Relaxed structures from a DFT study of Cr on Mo's site in free-standing monolayer MoSi2N4

They can include metastable forms and reference structures, such as a clean host or a free molecule. Learned potentials proposed many of the starting structures, and made any amorphous part.

A slab (CrMo35N144Si72), relaxed in HSE06:
252
Lattice="17.2989 0 0 -8.6494 14.9813 0 0 0 23" pbc="T T F"
N 1.439 0.831 8.044
N 4.323 0.833 8.038
N 7.207 0.833 8.038
N 10.091 0.833 8.038
N 12.975 0.833 8.039
N 15.86 0.83 8.045
N 2.883 3.328 8.038
N 5.766 3.329 8.037
N 8.649 3.329 8.038
N 11.532 3.329 8.037
N 14.416 3.327 8.039
N -1.441 5.822 8.041
N 1.441 5.822 8.04
N 4.325 5.825 8.038
N 7.208 5.826 8.038
N 10.091 5.826 8.038
N 12.974 5.825 8.038
N -2.884 8.322 8.039
N 0 8.322 8.039
N 2.884 8.322 8.039
N 5.767 8.323 8.038
N 8.649 8.323 8.037
N 11.532 8.323 8.038
N -4.328 10.822 8.04
N -1.443 10.82 8.039
N 1.443 10.82 8.039
N 4.328 10.822 8.04
N 7.209 10.821 8.038
N 10.09 10.821 8.038
N -2.887 13.318 8.04
N 0 13.318 8.039
N 2.887 13.318 8.04
N 8.649 13.32 8.044
N 0 3.318 8.056
N -5.776 13.322 8.056
N 5.776 13.322 8.056
Si 2.88 1.663 8.534
Si 5.765 1.665 8.534
Si 8.649 1.665 8.535
Si 11.534 1.665 8.534
Si 14.419 1.663 8.535
Si -1.442 4.157 8.539
Si 1.441 4.157 8.539
Si 4.324 4.16 8.534
Si 7.208 4.161 8.535
Si 10.091 4.161 8.535
Si 12.975 4.16 8.534
Si -2.883 6.657 8.535
Si 0 6.656 8.536
Si 2.883 6.657 8.535
Si 5.766 6.658 8.535
Si 8.649 6.659 8.534
Si 11.532 6.658 8.535
Si -4.326 9.156 8.535
Si -1.442 9.155 8.535
Si 1.442 9.155 8.535
Si 4.326 9.156 8.535
Si 7.209 9.156 8.534
Si 10.09 9.156 8.534
Si -5.77 11.655 8.539
Si -2.885 11.653 8.536
Si 0 11.653 8.535
Si 2.885 11.653 8.536
Si 5.77 11.655 8.539
Si 8.65 11.656 8.534
Si -1.443 14.15 8.535
Si 1.443 14.15 8.535
Si -4.329 14.151 8.539
Si 4.329 14.151 8.539
Si 0 1.654 8.56
Si -7.217 14.154 8.559
Si 7.217 14.154 8.561
N 0 1.619 10.298
N 2.873 1.659 10.269
N 5.763 1.664 10.269
N 8.649 1.664 10.269
N 11.536 1.664 10.269
N 14.426 1.659 10.269
N -1.439 4.152 10.273
N 1.438 4.152 10.273
N 4.323 4.159 10.269
N 7.207 4.161 10.269
N 10.092 4.161 10.269
N 12.976 4.159 10.269
N -2.883 6.656 10.27
N 0 6.655 10.27
N 2.883 6.656 10.27
N 5.766 6.658 10.269
N 8.649 6.659 10.269
N 11.533 6.658 10.269
N -4.327 9.157 10.269
N -1.442 9.155 10.27
N 1.442 9.155 10.27
N 4.327 9.157 10.27
N 7.209 9.158 10.269
N 10.089 9.158 10.268
N -5.773 11.66 10.273
N -2.886 11.653 10.27
N 0 11.653 10.27
N 2.886 11.654 10.27
N 5.773 11.66 10.273
N 8.65 11.664 10.269
N -7.248 14.172 10.298
N -4.335 14.151 10.273
N -1.444 14.15 10.269
N 1.444 14.15 10.27
N 4.335 14.151 10.273
N 7.248 14.172 10.299
Cr 0 0 11.5
Mo 5.76 0.002 11.5
Mo 8.649 0 11.5
Mo 11.538 0.002 11.5
Mo -1.427 2.478 11.5
Mo 1.427 2.478 11.5
Mo 4.319 2.494 11.5
Mo 7.206 2.496 11.5
Mo 10.092 2.496 11.5
Mo 12.98 2.494 11.5
Mo 0 4.989 11.5
Mo 2.882 4.988 11.5
Mo 5.765 4.993 11.5
Mo 8.649 4.994 11.5
Mo 11.534 4.993 11.5
Mo 14.417 4.988 11.5
Mo -4.325 7.491 11.5
Mo -1.442 7.489 11.5
Mo 1.441 7.489 11.5
Mo 4.325 7.491 11.5
Mo 7.208 7.492 11.5
Mo 10.091 7.492 11.5
Mo -2.885 9.988 11.5
Mo 0 9.988 11.5
Mo 2.885 9.989 11.5
Mo 5.771 9.992 11.5
Mo 8.649 9.994 11.499
Mo 11.528 9.992 11.499
Mo -7.217 12.506 11.5
Mo -4.329 12.487 11.5
Mo -1.443 12.485 11.5
Mo 1.443 12.485 11.5
Mo 4.329 12.487 11.5
Mo 7.217 12.506 11.5
Mo -5.79 14.978 11.5
Mo 5.79 14.979 11.5
N 0 1.619 12.701
N 2.873 1.659 12.731
N 5.763 1.664 12.731
N 8.649 1.664 12.731
N 11.536 1.664 12.731
N 14.426 1.659 12.731
N -1.439 4.152 12.727
N 1.438 4.152 12.727
N 4.323 4.159 12.731
N 7.207 4.161 12.731
N 10.092 4.161 12.731
N 12.976 4.159 12.731
N -2.883 6.656 12.73
N 0 6.655 12.73
N 2.883 6.656 12.73
N 5.766 6.658 12.731
N 8.649 6.659 12.731
N 11.533 6.658 12.731
N -4.327 9.157 12.73
N -1.442 9.155 12.73
N 1.442 9.155 12.73
N 4.327 9.157 12.73
N 7.209 9.158 12.731
N 10.089 9.158 12.731
N -5.773 11.66 12.726
N -2.886 11.653 12.73
N 0 11.653 12.73
N 2.886 11.654 12.73
N 5.773 11.66 12.727
N 8.649 11.664 12.73
N -1.444 14.15 12.73
N -7.247 14.172 12.701
N -4.335 14.151 12.727
N 1.444 14.15 12.73
N 4.335 14.151 12.727
N 7.247 14.172 12.701
Si 0 1.655 14.44
Si -7.217 14.154 14.439
Si 7.216 14.155 14.439
Si 2.88 1.663 14.466
Si 5.765 1.665 14.466
Si 8.649 1.665 14.465
Si 11.534 1.665 14.466
Si 14.419 1.663 14.466
Si -1.442 4.157 14.461
Si 1.441 4.157 14.461
Si 4.324 4.16 14.466
Si 7.208 4.161 14.465
Si 10.091 4.161 14.465
Si 12.974 4.16 14.466
Si -2.883 6.657 14.465
Si 0 6.656 14.464
Si 2.883 6.657 14.465
Si 5.766 6.658 14.465
Si 8.649 6.658 14.465
Si 11.532 6.658 14.465
Si -4.326 9.156 14.464
Si -1.442 9.155 14.464
Si 1.442 9.155 14.465
Si 4.326 9.156 14.465
Si 7.208 9.156 14.465
Si 10.09 9.156 14.465
Si -5.77 11.655 14.46
Si -2.885 11.653 14.464
Si 0 11.653 14.464
Si 2.885 11.653 14.464
Si 5.77 11.655 14.46
Si 8.649 11.656 14.465
Si -1.443 14.15 14.464
Si 1.443 14.15 14.465
Si -4.329 14.151 14.46
Si 4.329 14.151 14.461
N 0 3.318 14.944
N -5.776 13.322 14.944
N 5.775 13.323 14.944
N 1.439 0.831 14.956
N 4.323 0.833 14.961
N 7.207 0.833 14.962
N 10.091 0.833 14.962
N 12.976 0.833 14.962
N 15.859 0.831 14.955
N 2.883 3.328 14.961
N 5.766 3.329 14.963
N 8.649 3.329 14.962
N 11.533 3.329 14.963
N 14.416 3.327 14.962
N -1.441 5.822 14.96
N 1.441 5.822 14.96
N 4.325 5.825 14.962
N 7.208 5.826 14.962
N 10.091 5.826 14.962
N 12.974 5.825 14.962
N -2.884 8.323 14.961
N 0 8.322 14.961
N 2.884 8.323 14.961
N 5.767 8.323 14.962
N 8.649 8.323 14.962
N 11.532 8.323 14.962
N -4.328 10.822 14.959
N -1.443 10.821 14.961
N 1.443 10.821 14.961
N 4.328 10.823 14.959
N 7.209 10.821 14.961
N 10.09 10.821 14.961
N -2.887 13.318 14.959
N 0 13.318 14.961
N 2.887 13.319 14.96
N 8.649 13.32 14.955

A slab (CrMo35N144Si72, charge -1, net moment 1 μB), relaxed in r2SCAN+rVV10:
252
Lattice="17.3378 0 0 -8.6689 15.015 0 0 0 23" pbc="T T F"
N 1.444 0.834 8.028
N 4.334 0.834 8.022
N 7.223 0.834 8.022
N 10.113 0.834 8.022
N 13.003 0.834 8.022
N 15.894 0.834 8.029
N 0 3.325 8.041
N 2.889 3.336 8.022
N 5.778 3.336 8.023
N 8.668 3.336 8.023
N 11.558 3.336 8.023
N 14.448 3.336 8.022
N -1.445 5.835 8.023
N 1.443 5.836 8.023
N 4.334 5.839 8.022
N 7.223 5.839 8.023
N 10.113 5.839 8.023
N 13.003 5.839 8.022
N -2.89 8.341 8.022
N -0.001 8.341 8.022
N 2.889 8.341 8.022
N 5.779 8.342 8.022
N 8.668 8.342 8.023
N 11.558 8.342 8.022
N -4.338 10.846 8.023
N -1.446 10.844 8.022
N 1.445 10.844 8.022
N 4.336 10.846 8.023
N 7.224 10.844 8.022
N 10.113 10.844 8.023
N -2.893 13.347 8.023
N -0.001 13.347 8.022
N 2.892 13.348 8.023
N 8.669 13.348 8.029
N -5.79 13.352 8.041
N 5.789 13.353 8.042
Si 2.886 1.666 8.524
Si 5.777 1.667 8.526
Si 8.668 1.667 8.525
Si 11.56 1.667 8.525
Si 14.452 1.666 8.524
Si -1.444 4.165 8.529
Si 1.443 4.165 8.529
Si 4.332 4.17 8.526
Si 7.223 4.17 8.525
Si 10.114 4.17 8.525
Si 13.004 4.169 8.525
Si -2.889 6.672 8.524
Si -0.001 6.671 8.526
Si 2.888 6.672 8.524
Si 5.778 6.674 8.525
Si 8.668 6.674 8.525
Si 11.559 6.673 8.525
Si -4.336 9.177 8.524
Si -1.446 9.176 8.524
Si 1.444 9.176 8.524
Si 4.335 9.177 8.524
Si 7.224 9.178 8.525
Si 10.113 9.178 8.525
Si -5.784 11.682 8.53
Si -2.892 11.679 8.526
Si -0.001 11.678 8.524
Si 2.891 11.679 8.525
Si 5.783 11.682 8.529
Si 8.668 11.683 8.524
Si -4.34 14.182 8.529
Si -1.447 14.18 8.524
Si 1.446 14.18 8.524
Si 4.339 14.182 8.529
Si 0 1.655 8.56
Si -7.236 14.188 8.56
Si 7.236 14.188 8.56
N 0 1.619 10.288
N 2.887 1.667 10.255
N 5.779 1.666 10.257
N 8.668 1.668 10.256
N 11.558 1.666 10.256
N 14.45 1.667 10.255
N -1.444 4.165 10.259
N 1.442 4.165 10.259
N 4.332 4.172 10.257
N 7.223 4.17 10.256
N 10.114 4.17 10.256
N 13.004 4.171 10.256
N -2.889 6.673 10.256
N -0.001 6.673 10.257
N 2.887 6.673 10.256
N 5.779 6.673 10.256
N 8.668 6.674 10.256
N 11.558 6.673 10.256
N -4.335 9.177 10.256
N -1.446 9.176 10.256
N 1.444 9.176 10.256
N 4.333 9.177 10.256
N 7.222 9.176 10.256
N 10.114 9.176 10.256
N -5.784 11.683 10.259
N -2.89 11.678 10.257
N -0.001 11.678 10.256
N 2.889 11.678 10.257
N 5.782 11.683 10.259
N 8.668 11.681 10.255
N -7.267 14.206 10.288
N -4.341 14.181 10.259
N -1.446 14.179 10.256
N 1.445 14.179 10.256
N 4.339 14.181 10.259
N 7.267 14.206 10.289
Cr 0 0.001 11.5
Mo 2.878 0.007 11.5
Mo 8.668 -0.001 11.5
Mo 14.459 0.006 11.5
Mo 1.444 2.489 11.5
Mo 4.331 2.501 11.5
Mo 7.223 2.502 11.5
Mo 10.114 2.502 11.5
Mo 13.006 2.5 11.5
Mo 15.893 2.488 11.5
Mo -2.887 5.003 11.5
Mo -0.001 5.001 11.5
Mo 2.885 5.004 11.5
Mo 5.778 5.004 11.5
Mo 8.668 5.005 11.5
Mo 11.559 5.004 11.5
Mo -4.334 7.508 11.5
Mo -1.446 7.507 11.5
Mo 1.444 7.507 11.5
Mo 4.333 7.508 11.5
Mo 7.224 7.508 11.5
Mo 10.113 7.508 11.5
Mo -5.78 10.013 11.5
Mo -2.89 10.01 11.5
Mo -0.001 10.01 11.5
Mo 2.889 10.01 11.5
Mo 5.778 10.013 11.5
Mo 8.668 10.013 11.5
Mo -4.338 12.514 11.5
Mo -1.445 12.512 11.5
Mo 1.444 12.512 11.5
Mo 4.337 12.514 11.5
Mo 7.234 12.519 11.5
Mo 10.101 12.519 11.5
Mo -2.893 15.012 11.5
Mo 2.892 15.013 11.5
N 0 1.619 12.712
N 2.887 1.667 12.745
N 5.779 1.666 12.743
N 8.668 1.668 12.744
N 11.558 1.666 12.744
N 14.45 1.667 12.745
N -1.444 4.165 12.741
N 1.442 4.165 12.741
N 4.332 4.172 12.743
N 7.223 4.17 12.744
N 10.114 4.17 12.744
N 13.004 4.171 12.743
N -2.889 6.673 12.744
N -0.001 6.673 12.743
N 2.887 6.673 12.744
N 5.779 6.673 12.744
N 8.668 6.674 12.744
N 11.558 6.673 12.744
N -4.335 9.177 12.744
N -1.446 9.176 12.744
N 1.444 9.176 12.744
N 4.333 9.177 12.744
N 7.222 9.176 12.744
N 10.114 9.176 12.744
N -5.784 11.683 12.741
N -2.89 11.678 12.743
N -0.001 11.678 12.744
N 2.889 11.678 12.743
N 5.782 11.682 12.741
N 8.668 11.681 12.745
N -7.267 14.206 12.712
N -4.341 14.181 12.741
N -1.446 14.179 12.744
N 1.445 14.18 12.744
N 4.339 14.181 12.741
N 7.267 14.206 12.711
Si 0 1.655 14.44
Si -7.236 14.188 14.44
Si 7.236 14.187 14.44
Si 2.886 1.666 14.475
Si 5.777 1.667 14.474
Si 8.668 1.667 14.475
Si 11.56 1.667 14.475
Si 14.452 1.666 14.476
Si -1.444 4.165 14.47
Si 1.443 4.165 14.47
Si 4.332 4.17 14.474
Si 7.223 4.17 14.475
Si 10.114 4.17 14.475
Si 13.004 4.17 14.475
Si -2.889 6.672 14.476
Si -0.001 6.671 14.474
Si 2.888 6.672 14.476
Si 5.778 6.674 14.475
Si 8.668 6.674 14.475
Si 11.559 6.673 14.475
Si -4.336 9.177 14.476
Si -1.446 9.176 14.476
Si 1.444 9.176 14.476
Si 4.335 9.177 14.476
Si 7.224 9.178 14.475
Si 10.113 9.178 14.475
Si -5.784 11.682 14.47
Si -2.892 11.679 14.474
Si -0.001 11.678 14.476
Si 2.891 11.679 14.474
Si 5.783 11.682 14.47
Si 8.668 11.682 14.476
Si -4.34 14.182 14.47
Si -1.447 14.18 14.476
Si 1.446 14.18 14.476
Si 4.34 14.182 14.47
N 1.444 0.834 14.971
N 4.334 0.834 14.978
N 7.223 0.834 14.978
N 10.113 0.834 14.978
N 13.003 0.834 14.978
N 15.894 0.834 14.971
N 0 3.325 14.959
N 2.889 3.336 14.977
N 5.778 3.336 14.977
N 8.668 3.336 14.977
N 11.558 3.336 14.977
N 14.448 3.336 14.977
N -1.445 5.835 14.977
N 1.443 5.836 14.977
N 4.334 5.839 14.978
N 7.223 5.839 14.977
N 10.113 5.839 14.977
N 13.003 5.839 14.978
N -2.89 8.341 14.978
N -0.001 8.341 14.978
N 2.889 8.341 14.978
N 5.779 8.342 14.978
N 8.668 8.342 14.977
N 11.558 8.342 14.978
N -4.338 10.846 14.977
N -1.446 10.844 14.978
N 1.445 10.844 14.978
N 4.337 10.846 14.977
N 7.224 10.844 14.978
N 10.113 10.844 14.978
N -2.893 13.347 14.977
N -0.001 13.347 14.978
N 2.893 13.348 14.977
N 8.669 13.348 14.971
N -5.79 13.352 14.959
N 5.789 13.353 14.958

A slab (CrMo35N144Si72, charge -1, net moment 1 μB), relaxed in HSE06:
252
Lattice="17.2989 0 0 -8.6494 14.9813 0 0 0 23" pbc="T T F"
N 1.438 0.832 8.039
N 4.321 0.832 8.036
N 7.206 0.833 8.035
N 10.092 0.833 8.035
N 12.977 0.832 8.036
N 15.861 0.832 8.039
N 0 3.328 8.039
N 2.881 3.329 8.035
N 5.765 3.328 8.034
N 8.649 3.328 8.035
N 11.534 3.328 8.034
N 14.418 3.328 8.035
N -1.441 5.827 8.033
N 1.441 5.827 8.032
N 4.323 5.825 8.034
N 7.207 5.824 8.035
N 10.092 5.824 8.035
N 12.975 5.825 8.034
N -2.883 8.324 8.033
N 0 8.325 8.033
N 2.883 8.324 8.033
N 5.765 8.321 8.033
N 8.649 8.32 8.035
N 11.534 8.321 8.033
N -4.326 10.821 8.032
N -1.442 10.822 8.034
N 1.442 10.822 8.034
N 4.326 10.821 8.032
N 7.207 10.815 8.03
N 10.092 10.815 8.03
N -2.888 13.319 8.037
N 0 13.319 8.035
N 2.888 13.319 8.037
N 8.649 13.312 8.042
N -5.778 13.321 8.051
N 5.778 13.321 8.051
Si 2.875 1.661 8.539
Si 5.762 1.663 8.538
Si 8.649 1.663 8.537
Si 11.537 1.663 8.538
Si 14.424 1.661 8.54
Si -1.44 4.161 8.538
Si 1.44 4.161 8.538
Si 4.322 4.159 8.537
Si 7.207 4.16 8.537
Si 10.092 4.16 8.537
Si 12.977 4.159 8.537
Si -2.882 6.659 8.536
Si 0 6.66 8.535
Si 2.882 6.659 8.536
Si 5.765 6.657 8.537
Si 8.649 6.657 8.538
Si 11.534 6.657 8.537
Si -4.326 9.157 8.536
Si -1.442 9.157 8.536
Si 1.442 9.157 8.536
Si 4.326 9.157 8.536
Si 7.207 9.155 8.538
Si 10.091 9.155 8.538
Si -5.772 11.654 8.541
Si -2.887 11.654 8.538
Si 0 11.654 8.537
Si 2.887 11.654 8.538
Si 5.771 11.654 8.541
Si 8.649 11.651 8.537
Si -4.335 14.149 8.543
Si -1.445 14.149 8.538
Si 1.445 14.149 8.538
Si 4.335 14.149 8.543
Si 0 1.661 8.555
Si -7.223 14.152 8.581
Si 7.222 14.152 8.581
N 0 1.669 10.285
N 2.873 1.66 10.27
N 5.762 1.663 10.269
N 8.649 1.663 10.269
N 11.537 1.663 10.269
N 14.426 1.66 10.27
N -1.44 4.168 10.269
N 1.44 4.168 10.269
N 4.322 4.16 10.269
N 7.207 4.158 10.269
N 10.092 4.158 10.269
N 12.977 4.16 10.269
N -2.882 6.66 10.268
N 0 6.663 10.267
N 2.882 6.66 10.268
N 5.764 6.655 10.269
N 8.649 6.653 10.269
N 11.534 6.655 10.269
N 7.203 9.147 10.269
N 10.095 9.147 10.269
N -4.323 9.155 10.267
N -1.441 9.157 10.268
N 1.441 9.157 10.268
N 4.323 9.155 10.267
N -5.77 11.649 10.268
N 5.77 11.649 10.268
N 8.649 11.63 10.265
N -2.885 11.653 10.27
N 0 11.653 10.269
N 2.885 11.653 10.27
N -4.339 14.15 10.273
N -1.445 14.149 10.27
N 1.445 14.149 10.27
N 4.339 14.149 10.273
N -7.263 14.175 10.301
N 7.263 14.175 10.3
Mo 5.758 -0.001 11.5
Mo 8.649 -0.001 11.5
Mo 11.541 -0.001 11.5
Cr 0 0.085 11.5
Mo -1.43 2.502 11.5
Mo 1.431 2.502 11.5
Mo 4.317 2.494 11.5
Mo 7.206 2.494 11.5
Mo 10.093 2.494 11.5
Mo 12.982 2.494 11.5
Mo -2.883 4.995 11.5
Mo 0 5.001 11.5
Mo 2.883 4.995 11.5
Mo 5.764 4.99 11.5
Mo 8.649 4.99 11.5
Mo 11.535 4.99 11.5
Mo -4.324 7.491 11.5
Mo -1.441 7.493 11.5
Mo 1.441 7.493 11.5
Mo 4.324 7.491 11.5
Mo 7.206 7.485 11.5
Mo 10.092 7.485 11.5
Mo -5.764 9.987 11.5
Mo -2.884 9.988 11.5
Mo 0 9.989 11.5
Mo 2.884 9.988 11.5
Mo 5.764 9.987 11.5
Mo 8.649 9.975 11.5
Mo -4.333 12.484 11.5
Mo -1.443 12.485 11.5
Mo 1.443 12.485 11.5
Mo 4.333 12.484 11.5
Mo 7.231 12.465 11.5
Mo 10.068 12.466 11.5
Mo -5.794 14.977 11.5
Mo 5.794 14.976 11.5
N 0 1.669 12.715
N 2.873 1.66 12.73
N 5.762 1.663 12.731
N 8.649 1.663 12.731
N 11.537 1.663 12.731
N 14.426 1.66 12.73
N -1.44 4.168 12.731
N 1.44 4.168 12.731
N 4.322 4.16 12.731
N 7.207 4.158 12.731
N 10.092 4.158 12.731
N 12.977 4.16 12.731
N -2.882 6.66 12.732
N 0 6.663 12.732
N 2.882 6.66 12.732
N 5.764 6.655 12.731
N 8.649 6.653 12.731
N 11.534 6.655 12.731
N 7.203 9.147 12.731
N 10.095 9.147 12.731
N -4.323 9.155 12.733
N -1.441 9.157 12.732
N 1.441 9.157 12.732
N 4.323 9.155 12.733
N -5.77 11.649 12.732
N 5.769 11.649 12.732
N 8.649 11.63 12.735
N -2.885 11.653 12.73
N 0 11.653 12.731
N 2.885 11.653 12.73
N -4.339 14.15 12.727
N -1.445 14.149 12.73
N 1.445 14.149 12.73
N 4.339 14.149 12.727
N -7.263 14.175 12.699
N 7.263 14.175 12.699
Si 0 1.661 14.445
Si -7.223 14.152 14.419
Si 7.222 14.152 14.419
Si 2.875 1.661 14.46
Si 5.762 1.663 14.462
Si 8.649 1.663 14.463
Si 11.537 1.663 14.462
Si 14.424 1.661 14.46
Si -1.44 4.161 14.462
Si 1.44 4.161 14.462
Si 4.322 4.159 14.463
Si 7.207 4.16 14.463
Si 10.092 4.16 14.463
Si 12.977 4.159 14.463
Si -2.882 6.659 14.464
Si 0 6.66 14.465
Si 2.882 6.659 14.464
Si 5.765 6.657 14.463
Si 8.649 6.657 14.462
Si 11.534 6.657 14.463
Si -4.326 9.157 14.464
Si -1.442 9.157 14.464
Si 1.442 9.157 14.464
Si 4.325 9.157 14.464
Si 7.207 9.155 14.462
Si 10.091 9.155 14.462
Si -5.772 11.654 14.459
Si -2.887 11.654 14.462
Si 0 11.654 14.463
Si 2.887 11.654 14.462
Si 5.771 11.654 14.459
Si 8.649 11.651 14.463
Si -4.335 14.149 14.457
Si -1.445 14.149 14.462
Si 1.445 14.149 14.462
Si 4.335 14.149 14.457
N -5.778 13.321 14.949
N 5.778 13.321 14.949
N 1.438 0.832 14.961
N 4.321 0.832 14.964
N 7.206 0.833 14.965
N 10.092 0.833 14.965
N 12.977 0.832 14.964
N 15.861 0.832 14.961
N 0 3.328 14.961
N 2.881 3.329 14.965
N 5.765 3.328 14.966
N 8.649 3.328 14.965
N 11.534 3.328 14.966
N 14.418 3.328 14.965
N -1.441 5.827 14.967
N 1.441 5.827 14.967
N 4.323 5.825 14.966
N 7.207 5.824 14.965
N 10.092 5.824 14.965
N 12.975 5.825 14.966
N -2.883 8.324 14.967
N 0 8.325 14.967
N 2.883 8.324 14.967
N 5.765 8.321 14.967
N 8.649 8.32 14.965
N 11.534 8.321 14.967
N -4.326 10.821 14.968
N -1.442 10.822 14.966
N 1.442 10.822 14.966
N 4.326 10.821 14.968
N 7.207 10.815 14.97
N 10.092 10.815 14.97
N -2.888 13.319 14.963
N 0 13.319 14.965
N 2.888 13.319 14.963
N 8.649 13.312 14.958
